Relaxed structures from a DFT study of O on N's site next to a vacancy of Ga in GaN (P63mc)

They can include metastable forms, forms that only their symmetry keeps from distorting, and reference structures, such as a clean host or a free molecule. Many lattices were held, and may come from another functional. Learned potentials proposed many of the starting structures, and made any amorphous part.

A supercell with the defect (77 Ga, 77 N and 1 O atoms, charge +1, net moment 3 μB), relaxed in HSE06:
155
Lattice="11.1438 -2.7574 5.1846 -1.592 -8.2721 10.3692 6.3679 -5.5148 -10.3692" pbc="T T T"
N 7.961 -6.433 -8.409
Ga 6.367 -7.352 -7.778
N 9.551 -7.353 -5.824
N 12.739 -7.358 -5.825
N 6.369 -7.348 -5.823
N 4.775 -4.596 -5.821
Ga 6.378 -9.181 -5.184
Ga 4.775 -6.434 -5.185
Ga 7.961 -6.435 -5.187
Ga 11.144 -6.44 -5.196
N 6.371 -9.189 -3.231
N 9.552 -9.191 -3.231
N 12.736 -9.193 -3.228
N 15.919 -9.191 -3.233
N 4.775 -6.435 -3.231
N 7.96 -6.435 -3.225
N 11.143 -6.441 -3.244
N 3.181 -3.675 -3.231
N 6.365 -3.676 -3.225
Ga 4.781 -10.097 -2.587
Ga 7.962 -10.109 -2.592
Ga 11.144 -10.11 -2.593
Ga 14.329 -10.111 -2.594
Ga 6.363 -7.354 -2.593
Ga 9.555 -7.355 -2.603
Ga 12.736 -7.355 -2.594
Ga 15.918 -7.354 -2.592
Ga 4.77 -4.599 -2.594
Ga 7.945 -4.604 -2.616
O 7.784 -4.696 -0.705
N 11.368 -4.717 -0.719
N 6.37 -12.867 -0.628
N 4.774 -10.113 -0.636
N 7.958 -10.112 -0.638
N 11.138 -10.103 -0.638
N 14.33 -10.114 -0.64
N 3.18 -7.356 -0.641
N 6.357 -7.364 -0.639
N 12.739 -7.363 -0.639
N 9.539 -7.339 -0.643
N 4.759 -4.599 -0.641
N 3.185 -1.839 -0.636
Ga 4.78 -11.946 0.011
Ga 7.963 -11.949 0.005
Ga 11.134 -11.939 0.002
Ga 14.329 -11.949 0
Ga 6.363 -9.201 0.002
Ga 9.544 -9.193 -0.001
Ga 12.74 -9.202 -0.001
Ga 7.942 -6.466 -0.002
Ga 11.137 -6.484 0.022
Ga 4.767 -6.439 -0.003
Ga 14.328 -6.434 0
Ga 3.172 -3.678 0.001
Ga 6.329 -3.675 -0.001
Ga 1.599 -0.916 0.011
N 7.955 -6.428 1.935
N 6.369 -3.682 1.936
N 9.555 -14.709 1.955
N 14.328 -11.951 1.953
N 4.776 -11.95 1.961
N 7.96 -11.95 1.959
N 11.139 -11.946 1.954
N 3.184 -9.191 1.954
N 6.368 -9.194 1.956
N 9.548 -9.185 1.952
N 12.736 -9.195 1.951
N 1.593 -6.433 1.953
N 4.774 -6.434 1.95
N 11.144 -6.441 1.958
N 3.182 -3.676 1.953
N 9.558 -3.672 2.222
Ga 6.368 -12.867 2.597
Ga 9.551 -12.868 2.594
Ga 12.732 -12.855 2.594
Ga 4.773 -10.111 2.592
Ga 7.96 -10.112 2.594
Ga 11.142 -10.106 2.588
Ga 14.327 -10.112 2.591
Ga 3.183 -7.354 2.59
Ga 6.359 -7.357 2.587
Ga 9.546 -7.351 2.596
Ga 12.743 -7.363 2.595
Ga 1.592 -4.595 2.592
Ga 4.766 -4.599 2.589
Ga 7.917 -4.62 2.606
Ga 11.199 -4.623 2.607
Ga 3.183 -1.839 2.593
Ga 6.366 -1.843 2.597
N 12.735 -12.868 4.544
N 1.606 -10.109 4.546
N 4.778 -10.112 4.545
N 11.145 -10.107 4.539
N 3.19 -7.351 4.545
N 6.37 -7.35 4.539
N 12.731 -7.355 4.545
N 9.548 -7.348 4.543
N 1.596 -4.592 4.546
N 4.778 -4.593 4.542
N 14.328 -15.616 4.558
N 6.368 -12.866 4.555
N 9.551 -12.867 4.552
N 7.962 -10.112 4.552
N 7.953 -4.6 4.555
N 11.153 -4.599 4.557
Ga 12.73 -14.702 5.191
Ga 4.772 -11.948 5.182
Ga 7.958 -11.95 5.18
Ga 11.148 -11.943 5.174
Ga 14.326 -11.949 5.185
Ga 3.197 -9.187 5.184
Ga 6.366 -9.188 5.172
Ga 9.558 -9.188 5.173
Ga 12.736 -9.193 5.184
Ga 1.61 -6.424 5.187
Ga 4.78 -6.431 5.182
Ga 7.958 -6.439 5.192
Ga 11.142 -6.439 5.19
Ga 3.187 -3.675 5.183
Ga 6.363 -3.676 5.192
Ga 9.552 -3.676 5.183
N 12.733 -14.705 7.142
N 11.148 -11.942 7.126
N 3.188 -9.19 7.139
N 6.363 -9.188 7.125
N 9.56 -9.19 7.125
N 1.594 -6.433 7.14
N 4.777 -6.432 7.136
N 7.96 -6.437 7.142
N 11.144 -6.434 7.141
N 7.949 -11.954 7.167
Ga 9.556 -12.87 7.725
Ga 7.961 -10.105 7.724
Ga 12.736 -12.865 7.774
Ga 1.607 -10.113 7.782
Ga 4.779 -10.107 7.767
Ga 11.148 -10.108 7.769
Ga 3.187 -7.351 7.777
Ga 6.366 -7.351 7.774
Ga 9.554 -7.353 7.775
Ga 0.01 -7.347 7.796
N 7.966 -9.854 9.65
N 4.781 -10.127 9.727
N 11.158 -10.103 9.73
N 3.185 -7.357 9.732
N 6.359 -7.343 9.731
N 9.56 -7.343 9.731
Ga 11.195 -11.912 10.396
Ga 3.179 -9.193 10.371
Ga 6.321 -9.17 10.391
Ga 9.61 -9.166 10.396
N 11.156 -11.942 12.332
N 6.362 -9.187 12.327
N 9.564 -9.185 12.331
Ga 7.963 -10.048 12.977

A supercell with the defect (77 Ga, 77 N and 1 O atoms, charge +1, net moment 1 μB), relaxed in HSE06:
155
Lattice="11.1438 -2.7574 5.1846 -1.592 -8.2721 10.3692 6.3679 -5.5148 -10.3692" pbc="T T T"
N 7.96 -6.436 -8.413
Ga 6.369 -7.353 -7.774
N 9.551 -7.352 -5.817
N 12.738 -7.355 -5.83
N 6.371 -7.35 -5.816
N 4.778 -4.593 -5.824
Ga 6.371 -9.196 -5.197
Ga 4.77 -6.432 -5.197
Ga 7.961 -6.43 -5.188
Ga 11.15 -6.432 -5.196
N 6.372 -9.198 -3.244
N 9.549 -9.198 -3.243
N 12.732 -9.19 -3.228
N 15.919 -9.194 -3.226
N 4.771 -6.429 -3.243
N 7.96 -6.421 -3.202
N 11.148 -6.431 -3.243
N 3.187 -3.675 -3.23
N 6.367 -3.675 -3.223
Ga 4.778 -10.111 -2.596
Ga 7.959 -10.115 -2.6
Ga 11.142 -10.112 -2.594
Ga 14.325 -10.112 -2.595
Ga 6.365 -7.355 -2.644
Ga 9.554 -7.355 -2.643
Ga 12.737 -7.352 -2.595
Ga 15.917 -7.355 -2.593
Ga 4.775 -4.596 -2.601
Ga 7.96 -4.578 -2.614
N 6.156 -7.484 -0.718
N 9.763 -7.483 -0.715
O 7.961 -4.394 -0.703
N 6.366 -12.873 -0.639
N 4.77 -10.123 -0.639
N 7.959 -10.125 -0.639
N 11.15 -10.121 -0.638
N 14.325 -10.109 -0.642
N 3.177 -7.352 -0.64
N 12.744 -7.35 -0.638
N 4.794 -4.591 -0.642
N 11.127 -4.591 -0.642
N 3.184 -1.837 -0.639
Ga 4.772 -11.963 0
Ga 7.958 -11.967 0.003
Ga 11.149 -11.961 0
Ga 14.33 -11.946 -0.002
Ga 6.373 -9.254 0.026
Ga 9.545 -9.255 0.027
Ga 12.737 -9.191 -0.001
Ga 4.738 -6.403 0.023
Ga 11.183 -6.402 0.024
Ga 14.337 -6.429 0
Ga 3.186 -3.668 0.001
Ga 6.349 -3.645 -0.001
Ga 1.591 -0.922 0.002
N 6.375 -3.677 1.936
N 9.547 -3.677 1.937
N 9.55 -14.707 1.955
N 4.775 -11.955 1.954
N 7.958 -11.952 1.957
N 11.146 -11.955 1.953
N 14.331 -11.948 1.954
N 3.184 -9.192 1.954
N 6.367 -9.207 1.962
N 9.552 -9.208 1.963
N 12.735 -9.191 1.954
N 1.589 -6.434 1.952
N 4.769 -6.432 1.958
N 11.152 -6.432 1.96
N 3.191 -3.678 1.953
N 7.962 -6.444 2.217
Ga 6.367 -12.872 2.596
Ga 9.553 -12.868 2.593
Ga 12.74 -12.868 2.592
Ga 4.764 -10.124 2.598
Ga 7.959 -10.122 2.611
Ga 11.154 -10.124 2.597
Ga 14.329 -10.111 2.588
Ga 3.171 -7.357 2.596
Ga 6.317 -7.388 2.605
Ga 9.605 -7.388 2.608
Ga 12.75 -7.356 2.596
Ga 1.594 -4.597 2.589
Ga 4.779 -4.593 2.597
Ga 11.143 -4.592 2.599
Ga 7.961 -4.548 2.604
Ga 3.183 -1.838 2.594
Ga 6.369 -1.829 2.587
N 14.326 -15.631 4.541
N 9.554 -12.865 4.546
N 12.738 -12.869 4.546
N 1.586 -10.108 4.545
N 4.772 -10.112 4.55
N 11.144 -10.113 4.547
N 3.183 -7.353 4.546
N 12.744 -7.352 4.548
N 1.594 -4.599 4.54
N 4.781 -4.596 4.544
N 11.141 -4.596 4.547
N 6.369 -12.867 4.555
N 7.959 -10.112 4.557
N 6.361 -7.36 4.555
N 9.563 -7.36 4.557
N 7.959 -4.59 4.553
Ga 12.737 -14.708 5.182
Ga 7.964 -11.951 5.187
Ga 11.147 -11.951 5.185
Ga 14.327 -11.951 5.185
Ga 4.774 -11.948 5.185
Ga 3.18 -9.19 5.185
Ga 6.364 -9.199 5.194
Ga 9.553 -9.199 5.193
Ga 12.727 -9.19 5.186
Ga 1.591 -6.434 5.184
Ga 4.77 -6.433 5.189
Ga 7.96 -6.437 5.181
Ga 11.152 -6.431 5.191
Ga 3.184 -3.683 5.174
Ga 6.365 -3.673 5.191
Ga 9.554 -3.677 5.193
N 12.736 -14.707 7.136
N 7.962 -11.948 7.147
N 11.144 -11.948 7.14
N 3.181 -9.191 7.138
N 6.366 -9.192 7.143
N 9.552 -9.191 7.142
N 1.591 -6.437 7.138
N 4.774 -6.434 7.14
N 7.96 -6.434 7.133
N 11.147 -6.432 7.141
Ga 9.556 -12.869 7.768
Ga 12.734 -12.869 7.775
Ga 1.59 -10.107 7.776
Ga 4.772 -10.102 7.778
Ga 7.961 -10.104 7.779
Ga 11.142 -10.11 7.778
Ga 0 -7.354 7.776
Ga 3.183 -7.353 7.776
Ga 6.369 -7.351 7.774
Ga 9.552 -7.351 7.773
N 4.771 -10.095 9.731
N 7.966 -10.095 9.731
N 11.143 -10.108 9.73
N 3.184 -7.352 9.731
N 6.373 -7.351 9.728
N 9.553 -7.347 9.726
Ga 7.981 -11.918 10.368
Ga 11.145 -11.941 10.368
Ga 3.178 -9.184 10.37
Ga 6.37 -9.184 10.366
Ga 9.558 -9.18 10.368
N 11.138 -11.951 12.321
N 6.37 -9.191 12.32
N 9.554 -9.191 12.322
Ga 7.962 -10.102 12.958
